Relaxed crystal structures

Na3YCl6 (R3), relaxed in r2SCAN+rVV10:
{"group": "R3", "cell": {"a": 6.884, "c": 18.561}, "sites": [["Y", "3a", 0, 0, 0], ["Na", "3a", 0, 0, 0.1979], ["Na", "3a", 0, 0, 0.4934], ["Na", "3a", 0, 0, 0.6917], ["Cl", "9b", 0.2975, -0.0037, 0.0902], ["Cl", "9b", 0.6912, 0.0321, 0.9261]]}

NaYCl4 (P2/c), relaxed in r2SCAN+rVV10:
{"group": "P2/c", "cell": {"a": 6.261, "b": 7.581, "c": 6.738, "beta": 91.24}, "sites": [["Y", "2e", 0, 0.16, 0.25], ["Na", "2f", 0.5, 0.6453, 0.25], ["Cl", "4g", 0.2317, 0.1041, 0.9285], ["Cl", "4g", 0.2543, 0.3824, 0.4131]]}

NaYCl4 (P3), relaxed in r2SCAN+rVV10:
{"group": "P3", "cell": {"a": 7.42, "c": 8.206}, "sites": [["Na", "1c", "2/3", "1/3", 0], ["Y", "1c", "2/3", "1/3", 0.4991], ["Y", "1b", "1/3", "2/3", 0.2436], ["Y", "1b", "1/3", "2/3", 0.7522], ["Na", "1a", 0, 0, 0.1188], ["Na", "1a", 0, 0, 0.613], ["Cl", "3d", 0.6074, 0.7059, -0.0017], ["Cl", "3d", 0.3836, 0.3029, 0.2613], ["Cl", "3d", 0.6048, 0.6936, 0.4984], ["Cl", "3d", 0.3853, 0.3035, 0.7374]]}

NaCaYCl6 (R3), relaxed in r2SCAN+rVV10:
{"group": "R3", "cell": {"a": 6.808, "c": 18.539}, "sites": [["Y", "3a", 0, 0, 0], ["Ca", "3a", 0, 0, 0.4981], ["Na", "3a", 0, 0, 0.6911], ["Cl", "9b", 0.3039, -0.0105, 0.0878], ["Cl", "9b", 0.6894, 0.0304, 0.925]]}

NaYMgCl6 (R3), relaxed in r2SCAN+rVV10:
{"group": "R3", "cell": {"a": 6.586, "c": 18.476}, "sites": [["Mg", "3a", 0, 0, 0.163], ["Y", "3a", 0, 0, 0.8392], ["Na", "3a", 0, 0, 0.3523], ["Cl", "9b", 0.3095, 0.004, 0.2445], ["Cl", "9b", 0.3253, 0.2945, 0.087]]}

NaYMgCl6 (C2), relaxed in r2SCAN+rVV10:
{"group": "C2", "cell": {"a": 6.689, "b": 11.231, "c": 6.584, "beta": 106.63}, "sites": [["Mg", "2a", 0, 0.3333, 0], ["Y", "2a", 0, 0.672, 0], ["Na", "2b", 0, 0.1382, 0.5], ["Cl", "4c", 0.2926, 0.995, 0.7706], ["Cl", "4c", 0.2359, 0.1824, 0.2296], ["Cl", "4c", 0.2663, 0.8233, 0.2379]]}

Na3YCl6 (P-31c), relaxed in r2SCAN+rVV10:
{"group": "P-31c", "cell": {"a": 6.773, "c": 12.482}, "sites": [["Y", "2a", 0, 0, 0.25], ["Na", "2c", "1/3", "2/3", 0.25], ["Na", "4f", "1/3", "2/3", 0.5228], ["Cl", "12i", 0.3088, -0.0188, 0.1264]]}

Na3YCl6 (C2), relaxed in r2SCAN+rVV10:
{"group": "C2", "cell": {"a": 6.987, "b": 11.57, "c": 6.82, "beta": 110.6}, "sites": [["Y", "2a", 0, 0, 0], ["Na", "2a", 0, 0.3442, 0], ["Na", "2b", 0, 0.1757, 0.5], ["Na", "2b", 0, 0.8197, 0.5], ["Cl", "4c", 0.2223, -0.0024, 0.7579], ["Cl", "4c", 0.2229, 0.1663, 0.2423], ["Cl", "4c", 0.2418, 0.8425, 0.2426]]}

CsNa2YCl6 (P21), relaxed in r2SCAN+rVV10:
{"group": "P2_1", "cell": {"a": 7.146, "b": 7.395, "c": 10.531, "beta": 90.42}, "sites": [["Y", "2a", 0.7491, 0, 0.268], ["Na", "2a", 0.7639, 0.0037, 0.7448], ["Na", "2a", 0.2682, 0.0629, 0.4989], ["Cs", "2a", 0.274, 0.9414, -0.0013], ["Cl", "2a", 0.4451, 0.1915, 0.2309], ["Cl", "2a", 0.066, 0.8311, 0.3164], ["Cl", "2a", 0.5622, 0.6974, 0.2337], ["Cl", "2a", 0.9188, 0.3115, 0.3142], ["Cl", "2a", 0.801, -0.0137, 0.0169], ["Cl", "2a", 0.6436, 0.9502, 0.5022]]}

CsNa2YCl6 (Pc), relaxed in r2SCAN+rVV10:
{"group": "Pn", "cell": {"a": 7.203, "b": 7.541, "c": 10.246, "beta": 90.08}, "sites": [["Na", "2a", 0, 0.7346, 0], ["Y", "2a", 0.0007, 0.7502, 0.5103], ["Na", "2a", 0.4659, 0.8326, 0.7529], ["Cs", "2a", 0.5124, 0.7147, 0.2572], ["Cl", "2a", 0.7434, 0.9901, 0.4637], ["Cl", "2a", 0.3028, 0.565, 0.5701], ["Cl", "2a", 0.8274, 0.453, 0.4478], ["Cl", "2a", 0.235, 0.0099, 0.5543], ["Cl", "2a", 0.0609, 0.79, 0.2606], ["Cl", "2a", 0.8572, 0.735, 0.7479]]}

Na3YCl6 (R-3), relaxed in r2SCAN+rVV10:
{"group": "R-3", "cell": {"a": 11.563, "c": 13.687}, "sites": [["Y", "3a", 0, 0, 0], ["Y", "3b", 0, 0, 0.5], ["Na", "18f", 0.0507, 0.2724, 0.2021], ["Cl", "18f", 0.0172, 0.1999, 0.3958], ["Cl", "18f", 0.192, 0.1643, 0.1172]]}

Na3YCl6 (Fddd), relaxed in r2SCAN+rVV10:
{"group": "Fddd", "origin": 2, "cell": {"a": 7.786, "b": 11.103, "c": 23.294}, "sites": [["Y", "8a", 0.125, 0.125, 0.125], ["Na", "8b", 0.125, 0.125, 0.625], ["Na", "16g", 0.125, 0.125, 0.4603], ["Cl", "16f", 0.125, 0.3626, 0.125], ["Cl", "32h", 0.3693, 0.1312, 0.2043]]}

Na3YCl6 (Fddd), relaxed in r2SCAN+rVV10:
{"group": "Fddd", "origin": 2, "cell": {"a": 7.894, "b": 11.015, "c": 23.753}, "sites": [["Y", "8a", 0.125, 0.125, 0.125], ["Na", "8b", 0.125, 0.125, 0.625], ["Na", "16g", 0.125, 0.125, 0.2917], ["Cl", "16f", 0.125, 0.3653, 0.125], ["Cl", "32h", 0.3619, 0.1214, 0.2033]]}
